Relaxed structures from a DFT study of an adlayer of CN on Si-terminated PtSi(011) (axes b < a < c)

They can include metastable forms and reference structures, such as a clean host or a free molecule. Learned potentials proposed many of the starting structures, and made any amorphous part.

A slab (C12N12Pt48Si48), relaxed in rev-vdW-DF2 with the first 48 atoms held:
120
Lattice="13.2958 0 0 -5.9615 11.8844 0 0 0 25" pbc="T T F"
Si 6.135 1.099 6
Si 12.101 1.52 6
Si 1.321 4.07 6
Si 7.286 4.491 6
Si -3.494 7.041 6
Si 2.472 7.462 6
Si 4.988 10.012 6
Si -2.342 10.433 6
Pt 3.877 0.831 6.859
Pt 8.06 2.352 6.859
Pt -0.938 3.802 6.859
Pt 3.245 5.323 6.859
Pt 7.544 6.773 6.859
Pt -1.569 8.294 6.859
Pt 2.729 9.744 6.859
Pt 6.912 11.265 6.859
Pt 10.164 0.376 7.21
Pt 1.167 1.826 7.21
Pt 5.35 3.347 7.21
Pt 9.648 4.797 7.21
Pt 0.535 6.318 7.21
Pt 4.834 7.768 7.21
Pt -4.279 9.289 7.21
Pt 0.019 10.739 7.21
Si 7.906 0.108 8.069
Si 10.422 2.658 8.069
Si 3.091 3.079 8.069
Si 5.607 5.629 8.069
Si -1.723 6.051 8.069
Si 0.793 8.601 8.069
Si 6.758 9.022 8.069
Si -4.021 11.572 8.069
Si 4.608 0.151 9.099
Si 7.124 2.701 9.099
Si -0.206 3.122 9.099
Si 2.31 5.672 9.099
Si 8.275 6.093 9.099
Si -2.505 8.643 9.099
Si 3.461 9.065 9.099
Si 5.977 11.615 9.099
Pt 0.567 0.984 9.958
Pt 4.866 2.433 9.958
Pt 9.049 3.955 9.958
Pt 0.051 5.405 9.958
Pt 4.234 6.926 9.958
Pt 8.533 8.376 9.958
Pt -0.58 9.897 9.958
Pt 3.719 11.347 9.958
Pt 11.177 1.971 10.248
Pt 5.793 9.376 10.245
Pt 6.971 0.471 10.309
Pt 2.143 3.421 10.287
Pt 6.361 4.918 10.252
Pt -2.67 6.422 10.324
Pt 1.518 7.93 10.261
Pt -3.283 10.87 10.258
Si 8.935 1.675 11.108
Si -1.945 4.263 11.099
Si 4.123 4.616 11.069
Si 6.569 7.222 11.054
Si 7.747 10.595 11.128
Si 2.895 1.266 11.159
Si 1.74 10.18 11.178
Si -0.753 7.67 11.252
Si -0.456 1.207 12.24
Si 8.032 4.195 12.208
Si 0.728 4.545 12.234
Si 3.235 7.123 12.246
Si -1.605 10.124 12.23
Si 4.4 10.472 12.227
Si 5.529 1.637 12.304
Si 9.288 7.556 12.276
Pt 10.461 0.874 12.845
Pt 0.868 6.823 12.851
Pt 5.291 8.286 12.933
Pt 5.704 3.947 13.037
Pt -3.939 9.88 12.959
Pt 0.397 11.309 13.031
Pt 1.525 2.389 13.055
Pt 3.014 4.856 13.143
Pt 10.028 5.363 13.094
Pt 7.845 1.975 13.226
Pt -1.218 3.416 13.163
Pt 7.31 6.359 13.158
Pt 2.559 9.303 13.282
Pt 3.56 0.495 13.419
Pt 6.683 10.83 13.361
Pt -1.73 7.996 13.613
Si -0.927 5.721 14.084
Si 5.008 6.091 14.067
Si 7.542 8.638 14.085
Si 2.631 11.676 14.102
Si 1.224 0.235 14.18
Si 3.801 2.826 14.188
Si 9.291 3.506 14.482
Si -0.38 9.66 14.716
C 1.819 8.767 15.08
C 10.824 2.724 15.231
C 5.764 10.824 15.163
C -1.881 11.564 15.175
N 11.9 2.334 15.517
C -2.383 7.818 15.5
C -0.394 5.369 15.798
C 4.431 6.414 15.77
N 0.85 8.889 15.772
N -1.333 10.723 15.812
C 8.288 4.094 15.9
C 7.568 8.355 15.882
C 2.542 11.838 15.923
C 1.213 0.328 16.006
C 4.179 2.75 15.973
N 5.167 10.745 16.164
N -2.702 7.692 16.617
N 7.551 4.51 16.702
N 0.072 5.097 16.832
N 3.912 6.691 16.778
N 8.209 0.205 17.024
N 7.462 8.084 17.012
N 4.443 2.692 17.108
N 1.311 0.362 17.167

A slab (C16N16Pt48Si48), relaxed in rev-vdW-DF2 with the first 48 atoms held:
128
Lattice="13.2958 0 0 -5.9615 11.8844 0 0 0 25" pbc="T T F"
Si 6.135 1.099 6
Si 12.101 1.52 6
Si 1.321 4.07 6
Si 7.286 4.491 6
Si -3.494 7.041 6
Si 2.472 7.462 6
Si 4.988 10.012 6
Si -2.342 10.433 6
Pt 3.877 0.831 6.859
Pt 8.06 2.352 6.859
Pt -0.938 3.802 6.859
Pt 3.245 5.323 6.859
Pt 7.544 6.773 6.859
Pt -1.569 8.294 6.859
Pt 2.729 9.744 6.859
Pt 6.912 11.265 6.859
Pt 10.164 0.376 7.21
Pt 1.167 1.826 7.21
Pt 5.35 3.347 7.21
Pt 9.648 4.797 7.21
Pt 0.535 6.318 7.21
Pt 4.834 7.768 7.21
Pt -4.279 9.289 7.21
Pt 0.019 10.739 7.21
Si 7.906 0.108 8.069
Si 10.422 2.658 8.069
Si 3.091 3.079 8.069
Si 5.607 5.629 8.069
Si -1.723 6.051 8.069
Si 0.793 8.601 8.069
Si 6.758 9.022 8.069
Si -4.021 11.572 8.069
Si 4.608 0.151 9.099
Si 7.124 2.701 9.099
Si -0.206 3.122 9.099
Si 2.31 5.672 9.099
Si 8.275 6.093 9.099
Si -2.505 8.643 9.099
Si 3.461 9.065 9.099
Si 5.977 11.615 9.099
Pt 0.567 0.984 9.958
Pt 4.866 2.433 9.958
Pt 9.049 3.955 9.958
Pt 0.051 5.405 9.958
Pt 4.234 6.926 9.958
Pt 8.533 8.376 9.958
Pt -0.58 9.897 9.958
Pt 3.719 11.347 9.958
Pt -2.651 6.408 10.205
Pt 1.529 7.922 10.191
Pt 6.963 0.459 10.278
Pt 11.16 1.991 10.304
Pt 2.14 3.422 10.26
Pt 6.334 4.934 10.278
Pt 5.814 9.363 10.272
Pt -3.296 10.874 10.255
Si 2.893 1.272 11.148
Si 1.757 10.185 11.128
Si 8.903 1.689 11.189
Si -1.939 4.254 11.234
Si 4.066 4.638 11.181
Si 6.575 7.215 11.164
Si -0.735 7.592 11.151
Si 7.751 10.609 11.162
Si 8.027 4.169 12.218
Si 3.275 7.132 12.218
Si 9.201 7.64 12.231
Si 4.427 10.546 12.229
Si -0.505 1.293 12.272
Si 5.574 1.591 12.256
Si 0.589 4.561 12.276
Si -1.587 10.063 12.281
Pt 9.965 5.485 12.773
Pt 0.967 6.948 12.775
Pt 5.648 3.918 12.948
Pt 10.474 0.95 12.986
Pt 1.543 2.392 12.95
Pt 5.258 8.321 12.998
Pt -3.949 9.926 13.006
Pt 0.456 11.266 12.978
Pt 3.656 0.43 13.345
Pt 2.54 9.345 13.307
Pt 7.885 1.975 13.439
Pt 3.002 4.939 13.436
Pt 7.278 6.402 13.399
Pt -1.654 7.767 13.446
Pt 6.682 10.909 13.371
Pt -1.45 3.57 13.6
Si 1.354 0.219 14.223
Si 3.794 2.737 14.21
Si 7.465 8.739 14.219
Si 0.271 9.035 14.181
Si 2.673 11.65 14.218
Si 4.997 6.105 14.268
Si -1.107 5.707 14.734
Si 9.721 3.05 14.772
C 1.702 5.32 14.933
C 8.15 5.406 14.911
C 3.196 8.551 15.046
C -2.703 8.343 15.058
C -1.57 11.638 15.101
C 6.928 2.192 15.199
C -0.529 2.811 15.206
C 5.803 11.099 15.175
N 8.803 4.525 15.341
N 0.623 5.569 15.341
C 1.403 0.029 16.029
C 3.574 2.743 16.015
C 5.192 5.756 16.043
N 3.609 7.958 15.968
C 7.272 8.557 16.018
C 0.317 8.738 15.981
N -3.314 8.754 15.968
N -1.038 11.205 16.049
C 2.458 11.461 16.012
N 6.374 2.364 16.214
N 0.05 2.45 16.155
N 5.254 11.188 16.203
C 9.987 2.319 16.421
C -1.935 5.68 16.369
N 0.323 8.254 17.043
N 3.2 2.817 17.117
N 5.44 5.362 17.113
N 6.962 8.325 17.119
N 2.095 11.257 17.102
N -4.451 11.591 17.145
N -2.493 5.613 17.389
N 10.173 1.951 17.51

A slab (C16N16Pt48Si48), relaxed in rev-vdW-DF2 with the first 48 atoms held:
128
Lattice="13.2958 0 0 -5.9615 11.8844 0 0 0 25" pbc="T T F"
Si 6.135 1.099 6
Si 12.101 1.52 6
Si 1.321 4.07 6
Si 7.286 4.491 6
Si -3.494 7.041 6
Si 2.472 7.462 6
Si 4.988 10.012 6
Si -2.342 10.433 6
Pt 3.877 0.831 6.859
Pt 8.06 2.352 6.859
Pt -0.938 3.802 6.859
Pt 3.245 5.323 6.859
Pt 7.544 6.773 6.859
Pt -1.569 8.294 6.859
Pt 2.729 9.744 6.859
Pt 6.912 11.265 6.859
Pt 10.164 0.376 7.21
Pt 1.167 1.826 7.21
Pt 5.35 3.347 7.21
Pt 9.648 4.797 7.21
Pt 0.535 6.318 7.21
Pt 4.834 7.768 7.21
Pt -4.279 9.289 7.21
Pt 0.019 10.739 7.21
Si 7.906 0.108 8.069
Si 10.422 2.658 8.069
Si 3.091 3.079 8.069
Si 5.607 5.629 8.069
Si -1.723 6.051 8.069
Si 0.793 8.601 8.069
Si 6.758 9.022 8.069
Si -4.021 11.572 8.069
Si 4.608 0.151 9.099
Si 7.124 2.701 9.099
Si -0.206 3.122 9.099
Si 2.31 5.672 9.099
Si 8.275 6.093 9.099
Si -2.505 8.643 9.099
Si 3.461 9.065 9.099
Si 5.977 11.615 9.099
Pt 0.567 0.984 9.958
Pt 4.866 2.433 9.958
Pt 9.049 3.955 9.958
Pt 0.051 5.405 9.958
Pt 4.234 6.926 9.958
Pt 8.533 8.376 9.958
Pt -0.58 9.897 9.958
Pt 3.719 11.347 9.958
Pt 6.978 0.468 10.217
Pt -2.636 6.424 10.226
Pt 1.532 7.937 10.214
Pt 5.821 9.37 10.198
Pt 11.158 1.998 10.31
Pt 2.152 3.424 10.279
Pt 6.334 4.942 10.306
Pt -3.296 10.877 10.26
Si 2.903 1.259 11.176
Si 8.883 1.716 11.178
Si -1.952 4.269 11.244
Si 4.073 4.657 11.213
Si 6.557 7.214 11.192
Si -0.719 7.589 11.233
Si 1.746 10.166 11.176
Si 7.726 10.62 11.152
Si 5.535 1.625 12.225
Si 7.999 4.23 12.213
Si 3.299 7.135 12.207
Si -0.52 1.31 12.272
Si 0.61 4.519 12.264
Si 9.137 7.628 12.261
Si -1.573 9.992 12.282
Si 4.312 10.574 12.253
Pt 1.021 6.829 12.739
Pt 9.959 5.524 12.804
Pt 5.251 8.464 12.834
Pt 0.456 11.374 12.821
Pt 10.437 0.965 12.983
Pt 1.571 2.365 12.956
Pt 5.641 3.878 12.973
Pt -3.963 9.905 12.962
Pt 3.663 0.395 13.396
Pt 7.867 2.03 13.424
Pt 6.657 10.956 13.363
Pt 3.087 4.945 13.512
Pt 7.113 6.425 13.508
Pt 2.344 9.351 13.478
Pt -1.472 3.534 13.586
Pt -1.526 7.74 13.594
Si 1.325 0.193 14.221
Si 3.8 2.715 14.23
Si 7.43 8.767 14.172
Si 2.611 11.681 14.175
Si 9.691 3.073 14.747
Si 4.963 6.048 14.691
Si 0.195 9.02 14.707
Si -1.085 5.622 14.782
C 1.713 5.233 14.928
C 8.13 5.43 14.918
C 3.362 8.37 14.905
C -1.413 11.325 14.944
C 6.864 2.073 15.172
C -0.578 2.685 15.167
C -2.665 8.195 15.17
C 5.748 11.077 15.159
N 8.798 4.556 15.343
N 4.057 7.516 15.334
N 0.632 5.396 15.374
N -0.706 10.478 15.367
C 3.527 2.672 16.032
C 7.216 8.598 15.98
C 2.363 11.455 15.974
C -4.47 11.802 16.014
N 6.22 1.99 16.143
N -0.023 2.217 16.083
N -3.315 8.481 16.1
N 5.134 11.068 16.153
C 5.38 5.308 16.311
C 0.635 8.252 16.32
C 9.932 2.299 16.384
C -1.898 5.536 16.427
N 1.957 11.132 17.019
N 3.111 2.712 17.121
N 6.847 8.316 17.051
N -4.235 11.434 17.096
N 5.756 4.865 17.322
N 0.957 7.696 17.292
N 10.066 1.859 17.454
N -2.42 5.419 17.462

A slab (C16N16Pt48Si48), relaxed in rev-vdW-DF2 with the first 48 atoms held:
128
Lattice="13.2958 0 0 -5.9615 11.8844 0 0 0 25" pbc="T T F"
Si 6.135 1.099 6
Si 12.101 1.52 6
Si 1.321 4.07 6
Si 7.286 4.491 6
Si -3.494 7.041 6
Si 2.472 7.462 6
Si 4.988 10.012 6
Si -2.342 10.433 6
Pt 3.877 0.831 6.859
Pt 8.06 2.352 6.859
Pt -0.938 3.802 6.859
Pt 3.245 5.323 6.859
Pt 7.544 6.773 6.859
Pt -1.569 8.294 6.859
Pt 2.729 9.744 6.859
Pt 6.912 11.265 6.859
Pt 10.164 0.376 7.21
Pt 1.167 1.826 7.21
Pt 5.35 3.347 7.21
Pt 9.648 4.797 7.21
Pt 0.535 6.318 7.21
Pt 4.834 7.768 7.21
Pt -4.279 9.289 7.21
Pt 0.019 10.739 7.21
Si 7.906 0.108 8.069
Si 10.422 2.658 8.069
Si 3.091 3.079 8.069
Si 5.607 5.629 8.069
Si -1.723 6.051 8.069
Si 0.793 8.601 8.069
Si 6.758 9.022 8.069
Si -4.021 11.572 8.069
Si 4.608 0.151 9.099
Si 7.124 2.701 9.099
Si -0.206 3.122 9.099
Si 2.31 5.672 9.099
Si 8.275 6.093 9.099
Si -2.505 8.643 9.099
Si 3.461 9.065 9.099
Si 5.977 11.615 9.099
Pt 0.567 0.984 9.958
Pt 4.866 2.433 9.958
Pt 9.049 3.955 9.958
Pt 0.051 5.405 9.958
Pt 4.234 6.926 9.958
Pt 8.533 8.376 9.958
Pt -0.58 9.897 9.958
Pt 3.719 11.347 9.958
Pt -2.65 6.404 10.214
Pt 1.529 7.93 10.193
Pt 5.827 9.373 10.2
Pt 6.968 0.451 10.276
Pt 11.167 1.985 10.298
Pt 2.148 3.448 10.282
Pt -3.295 10.872 10.259
Pt 6.306 4.924 10.384
Si 2.89 1.285 11.129
Si 8.918 1.69 11.143
Si 7.745 10.607 11.147
Si -1.935 4.257 11.24
Si 6.562 7.205 11.201
Si -0.741 7.598 11.172
Si 1.756 10.179 11.156
Si 4.048 4.663 11.264
Si 5.563 1.603 12.21
Si 7.99 4.205 12.203
Si 3.312 7.148 12.223
Si 4.405 10.616 12.229
Si -0.498 1.311 12.255
Si 0.632 4.609 12.271
Si 9.11 7.613 12.256
Si -1.593 10.07 12.273
Pt 9.956 5.506 12.785
Pt 0.99 6.986 12.778
Pt 5.285 8.458 12.838
Pt 1.523 2.421 12.943
Pt 10.52 0.991 13.034
Pt -3.952 9.895 13.001
Pt 0.452 11.268 12.989
Pt 5.582 3.897 13.15
Pt 3.64 0.437 13.321
Pt 7.948 1.932 13.286
Pt 2.544 9.378 13.366
Pt 6.699 10.943 13.355
Pt 7.115 6.424 13.536
Pt -1.677 7.795 13.479
Pt -1.376 3.584 13.582
Pt 3.012 5.026 13.558
Si 1.351 0.224 14.203
Si 3.618 2.746 14.23
Si 7.428 8.754 14.201
Si 0.246 9.047 14.185
Si 2.662 11.67 14.239
Si 9.81 3.009 14.688
Si -1.15 5.725 14.74
Si 4.937 6.104 14.742
C 6.376 2.973 14.781
C 8.199 5.394 14.878
C 3.391 8.441 14.944
C 1.654 5.406 14.972
C -2.712 8.345 15.109
C -1.552 11.648 15.066
C -0.477 2.874 15.233
N 8.879 4.494 15.228
C 5.805 11.105 15.158
N 0.569 5.625 15.38
N 4.044 7.571 15.402
N 6.92 2.225 15.521
C 1.405 0.054 16.012
C 3.616 2.644 16.047
C 7.207 8.594 16.008
N -3.328 8.712 16.035
C 0.413 8.744 15.982
N -1 11.206 15.999
C 2.454 11.48 16.035
N 0.083 2.546 16.206
N 5.229 11.127 16.175
C 10.002 2.313 16.364
C 5.383 5.372 16.364
C -1.987 5.667 16.373
N 0.591 8.283 17.038
N 6.85 8.313 17.082
N 2.103 11.273 17.129
N -4.457 11.629 17.132
N 3.482 2.621 17.205
N 5.794 4.907 17.35
N -2.524 5.585 17.403
N 10.148 1.957 17.463

A slab (C16N16Pt48Si48), relaxed in rev-vdW-DF2 with the first 48 atoms held:
128
Lattice="13.2958 0 0 -5.9615 11.8844 0 0 0 25" pbc="T T F"
Si 6.135 1.099 6
Si 12.101 1.52 6
Si 1.321 4.07 6
Si 7.286 4.491 6
Si -3.494 7.041 6
Si 2.472 7.462 6
Si 4.988 10.012 6
Si -2.342 10.433 6
Pt 3.877 0.831 6.859
Pt 8.06 2.352 6.859
Pt -0.938 3.802 6.859
Pt 3.245 5.323 6.859
Pt 7.544 6.773 6.859
Pt -1.569 8.294 6.859
Pt 2.729 9.744 6.859
Pt 6.912 11.265 6.859
Pt 10.164 0.376 7.21
Pt 1.167 1.826 7.21
Pt 5.35 3.347 7.21
Pt 9.648 4.797 7.21
Pt 0.535 6.318 7.21
Pt 4.834 7.768 7.21
Pt -4.279 9.289 7.21
Pt 0.019 10.739 7.21
Si 7.906 0.108 8.069
Si 10.422 2.658 8.069
Si 3.091 3.079 8.069
Si 5.607 5.629 8.069
Si -1.723 6.051 8.069
Si 0.793 8.601 8.069
Si 6.758 9.022 8.069
Si -4.021 11.572 8.069
Si 4.608 0.151 9.099
Si 7.124 2.701 9.099
Si -0.206 3.122 9.099
Si 2.31 5.672 9.099
Si 8.275 6.093 9.099
Si -2.505 8.643 9.099
Si 3.461 9.065 9.099
Si 5.977 11.615 9.099
Pt 0.567 0.984 9.958
Pt 4.866 2.433 9.958
Pt 9.049 3.955 9.958
Pt 0.051 5.405 9.958
Pt 4.234 6.926 9.958
Pt 8.533 8.376 9.958
Pt -0.58 9.897 9.958
Pt 3.719 11.347 9.958
Pt 6.98 0.47 10.218
Pt 2.165 3.437 10.227
Pt -2.636 6.416 10.236
Pt 1.533 7.939 10.226
Pt 5.843 9.389 10.232
Pt -3.288 10.906 10.221
Pt 11.157 1.995 10.312
Pt 6.337 4.959 10.319
Si 2.885 1.255 11.202
Si 8.89 1.712 11.2
Si 4.063 4.673 11.21
Si -0.737 7.604 11.246
Si 1.753 10.18 11.188
Si 7.762 10.577 11.237
Si -1.955 4.248 11.283
Si 6.54 7.227 11.251
Si 7.974 4.229 12.227
Si 3.258 7.165 12.204
Si 9.06 7.589 12.222
Si -1.492 10.012 12.245
Si 4.364 10.567 12.247
Si -0.466 1.156 12.262
Si 5.482 1.631 12.254
Si 0.545 4.573 12.258
Pt 1.545 2.485 12.825
Pt 9.942 5.502 12.802
Pt 0.96 6.867 12.776
Pt 5.19 8.458 12.835
Pt -3.778 9.851 12.787
Pt 0.439 11.4 12.841
Pt 10.492 0.929 12.965
Pt 5.625 3.904 12.973
Pt 7.856 2.013 13.446
Pt 3.51 0.452 13.495
Pt 3.042 4.969 13.49
Pt 2.332 9.37 13.491
Pt 7.058 6.483 13.622
Pt -1.597 7.753 13.638
Pt 6.901 10.748 13.576
Pt -1.461 3.499 13.655
Si 3.767 2.746 14.207
Si 2.649 11.686 14.177
Si 1.31 0.143 14.654
Si 9.663 3.072 14.748
Si 4.89 6.049 14.716
Si 7.396 8.627 14.735
Si 0.177 9.028 14.688
Si -1.095 5.626 14.769
C 1.68 5.213 14.931
C -3.082 8.21 14.882
C 3.315 8.37 14.919
C -1.449 11.335 14.928
C -0.389 2.416 14.964
C 8.067 5.397 14.953
C 6.807 2.048 15.166
C 5.801 11.08 15.213
N 0.374 1.592 15.325
N -4.165 8.405 15.316
N -0.746 10.482 15.348
N 8.731 4.521 15.378
N 0.605 5.338 15.408
N 3.963 7.492 15.371
C 3.378 2.711 16
C 2.406 11.5 15.985
N 6.091 1.968 16.087
N 5.165 11.209 16.186
C 5.268 5.258 16.327
C 0.601 8.275 16.315
C -4.204 11.293 16.285
C 10.049 2.358 16.393
C -1.959 5.703 16.395
C 6.643 8.482 16.407
N 2.839 2.662 17.034
N 2 11.227 17.044
N 5.625 4.782 17.329
N 0.894 7.716 17.295
N -3.868 10.755 17.262
N 10.421 2.021 17.444
N -2.582 5.825 17.372
N 6.19 8.26 17.457

A slab (C17N17Pt48Si48), relaxed in rev-vdW-DF2 with the first 48 atoms held:
130
Lattice="13.2958 0 0 -5.9615 11.8844 0 0 0 25" pbc="T T F"
Si 6.135 1.099 6
Si 12.101 1.52 6
Si 1.321 4.07 6
Si 7.286 4.491 6
Si -3.494 7.041 6
Si 2.472 7.462 6
Si 4.988 10.012 6
Si -2.342 10.433 6
Pt 3.877 0.831 6.859
Pt 8.06 2.352 6.859
Pt -0.938 3.802 6.859
Pt 3.245 5.323 6.859
Pt 7.544 6.773 6.859
Pt -1.569 8.294 6.859
Pt 2.729 9.744 6.859
Pt 6.912 11.265 6.859
Pt 10.164 0.376 7.21
Pt 1.167 1.826 7.21
Pt 5.35 3.347 7.21
Pt 9.648 4.797 7.21
Pt 0.535 6.318 7.21
Pt 4.834 7.768 7.21
Pt -4.279 9.289 7.21
Pt 0.019 10.739 7.21
Si 7.906 0.108 8.069
Si 10.422 2.658 8.069
Si 3.091 3.079 8.069
Si 5.607 5.629 8.069
Si -1.723 6.051 8.069
Si 0.793 8.601 8.069
Si 6.758 9.022 8.069
Si -4.021 11.572 8.069
Si 4.608 0.151 9.099
Si 7.124 2.701 9.099
Si -0.206 3.122 9.099
Si 2.31 5.672 9.099
Si 8.275 6.093 9.099
Si -2.505 8.643 9.099
Si 3.461 9.065 9.099
Si 5.977 11.615 9.099
Pt 0.567 0.984 9.958
Pt 4.866 2.433 9.958
Pt 9.049 3.955 9.958
Pt 0.051 5.405 9.958
Pt 4.234 6.926 9.958
Pt 8.533 8.376 9.958
Pt -0.58 9.897 9.958
Pt 3.719 11.347 9.958
Pt -2.674 6.403 10.222
Pt 1.528 7.919 10.216
Pt 5.837 9.379 10.222
Pt -3.319 10.876 10.204
Pt 6.989 0.462 10.309
Pt 2.156 3.432 10.257
Pt 6.324 4.94 10.307
Pt 11.218 2.075 10.494
Si 2.9 1.252 11.102
Si 4.075 4.643 11.222
Si 6.563 7.21 11.186
Si -0.754 7.591 11.164
Si 1.762 10.165 11.169
Si 7.645 10.717 11.213
Si 8.96 1.642 11.301
Si -1.919 4.378 11.371
Si 5.557 1.533 12.22
Si 7.949 4.003 12.172
Si 3.251 7.07 12.205
Si 9.004 7.763 12.222
Si -1.628 10.055 12.232
Si 4.374 10.477 12.167
Si 0.695 4.508 12.303
Si -0.741 1.763 12.639
Pt 9.608 5.556 12.779
Pt 0.925 6.848 12.789
Pt 5.184 8.373 12.778
Pt -3.976 10.06 12.834
Pt 1.578 2.363 12.903
Pt 5.672 3.826 12.951
Pt 0.406 11.187 12.983
Pt 10.346 0.702 13.19
Pt 3.65 0.42 13.317
Pt -1.88 7.847 13.324
Pt 2.472 9.256 13.387
Pt 3.163 4.951 13.538
Pt 6.692 10.777 13.545
Pt 7.781 1.854 13.589
Pt 7.104 6.556 13.582
Pt -1.143 4.97 13.76
N 11.749 2.947 13.936
Si 1.261 0.279 14.139
Si 0.139 8.889 14.123
Si 3.801 2.674 14.211
Si 2.53 11.494 14.333
C 10.732 2.412 14.457
C 8.453 5.389 14.592
Si 7.416 8.705 14.718
Si 5.053 6.037 14.751
C -3.104 8.155 14.906
C 3.37 8.293 14.907
C -1.78 11.419 15.061
C 2.115 5.229 15.185
C 5.673 11.1 15.241
C 6.698 1.918 15.267
N -4.156 8.514 15.314
Si 9.141 2.862 15.352
N 8.688 4.544 15.432
N 4.042 7.445 15.383
C 0.337 8.598 15.92
C 1.312 0.151 15.96
C 3.463 2.655 16.01
Si -0.478 5.089 16.019
N 1.281 5.369 16.006
N -1.46 10.754 15.968
C 2.271 11.269 16.122
N 5.072 11.329 16.219
N 6.073 1.885 16.256
C 5.452 5.226 16.344
C 6.649 8.538 16.382
C -0.596 3.429 16.793
N 0.622 8.164 16.965
N -0.769 2.324 17.116
C 9.236 2.258 17.054
N 2.98 2.746 17.067
C -1.477 6.173 17.098
N -4.647 11.74 17.089
N 1.931 11.035 17.212
N 5.892 4.734 17.305
N 6.189 8.298 17.425
N -2.371 6.733 17.593
N 9.34 2.001 18.184

A slab (C17N17Pt48Si48), relaxed in rev-vdW-DF2 with the first 48 atoms held:
130
Lattice="13.2958 0 0 -5.9615 11.8844 0 0 0 25" pbc="T T F"
Si 6.135 1.099 6
Si 12.101 1.52 6
Si 1.321 4.07 6
Si 7.286 4.491 6
Si -3.494 7.041 6
Si 2.472 7.462 6
Si 4.988 10.012 6
Si -2.342 10.433 6
Pt 3.877 0.831 6.859
Pt 8.06 2.352 6.859
Pt -0.938 3.802 6.859
Pt 3.245 5.323 6.859
Pt 7.544 6.773 6.859
Pt -1.569 8.294 6.859
Pt 2.729 9.744 6.859
Pt 6.912 11.265 6.859
Pt 10.164 0.376 7.21
Pt 1.167 1.826 7.21
Pt 5.35 3.347 7.21
Pt 9.648 4.797 7.21
Pt 0.535 6.318 7.21
Pt 4.834 7.768 7.21
Pt -4.279 9.289 7.21
Pt 0.019 10.739 7.21
Si 7.906 0.108 8.069
Si 10.422 2.658 8.069
Si 3.091 3.079 8.069
Si 5.607 5.629 8.069
Si -1.723 6.051 8.069
Si 0.793 8.601 8.069
Si 6.758 9.022 8.069
Si -4.021 11.572 8.069
Si 4.608 0.151 9.099
Si 7.124 2.701 9.099
Si -0.206 3.122 9.099
Si 2.31 5.672 9.099
Si 8.275 6.093 9.099
Si -2.505 8.643 9.099
Si 3.461 9.065 9.099
Si 5.977 11.615 9.099
Pt 0.567 0.984 9.958
Pt 4.866 2.433 9.958
Pt 9.049 3.955 9.958
Pt 0.051 5.405 9.958
Pt 4.234 6.926 9.958
Pt 8.533 8.376 9.958
Pt -0.58 9.897 9.958
Pt 3.719 11.347 9.958
Pt 6.344 4.956 10.201
Pt 1.518 7.936 10.223
Pt -3.277 10.912 10.22
Pt 6.982 0.48 10.297
Pt 11.173 2.021 10.288
Pt 2.146 3.433 10.305
Pt -2.655 6.366 10.342
Pt 5.826 9.359 10.303
Si 2.894 1.296 11.201
Si 8.904 1.691 11.228
Si 4.096 4.612 11.206
Si 6.62 7.2 11.175
Si -0.763 7.631 11.195
Si 1.77 10.21 11.171
Si 7.754 10.573 11.18
Si -1.848 4.242 11.342
Si -0.501 1.135 12.183
Si 5.515 1.667 12.234
Si 8.095 4.128 12.234
Si 0.837 4.68 12.207
Si 3.2 7.028 12.236
Si 9.264 7.581 12.22
Si -1.585 10.166 12.24
Si 4.395 10.438 12.182
Pt 10.511 0.859 12.812
Pt 5.826 4.05 12.838
Pt 0.903 7.107 12.848
Pt -3.864 10.006 12.839
Pt 5.134 8.187 12.91
Pt 0.357 11.336 12.926
Pt 1.368 2.364 12.956
Pt 9.966 5.288 13.06
Pt 7.37 6.53 13.442
Pt 2.486 9.446 13.413
Pt 6.721 10.612 13.449
Pt 3.589 0.597 13.459
Pt 3.138 4.745 13.517
Pt -1.741 7.882 13.525
Pt 7.921 1.873 13.554
Pt -0.905 4.02 13.655
Si 1.238 0.207 14.147
Si 5.075 6.07 14.192
Si 0.184 9.235 14.197
Si 9.542 3.428 14.563
Si 2.738 11.556 14.63
C 10.955 2.194 14.693
Si 7.477 8.628 14.699
Si 3.732 2.676 14.764
C 6.539 2.27 14.939
C 1.938 5.557 14.927
Si -0.841 6.035 14.908
C -3.057 8.38 14.946
C 5.412 10.881 14.948
N 11.82 1.512 15.134
C 2.998 8.606 15.168
C -1.953 11.644 15.241
N 5.468 2.541 15.349
C 7.856 6.006 15.321
N 0.954 6.076 15.33
N -4.124 8.642 15.377
N 4.353 11.134 15.395
C -0.295 3.758 15.578
C 1.051 0.086 15.962
C 4.981 5.799 15.999
C 0.15 9.04 16.015
N 3.272 8.056 16.161
N -1.786 11.075 16.248
C 1.801 11.69 16.206
C 6.58 8.653 16.296
C 2.976 2.635 16.424
C 9.268 3.411 16.372
N 8.116 5.839 16.448
C -1.682 6.197 16.517
N -0.077 3.595 16.716
N 4.899 5.335 17.067
N 0.157 8.659 17.117
N -5.125 11.729 17.082
N 7.156 0.047 17.171
N 6.019 8.788 17.308
N 2.59 2.665 17.523
N 9.171 3.079 17.487
N -2.321 6.367 17.477
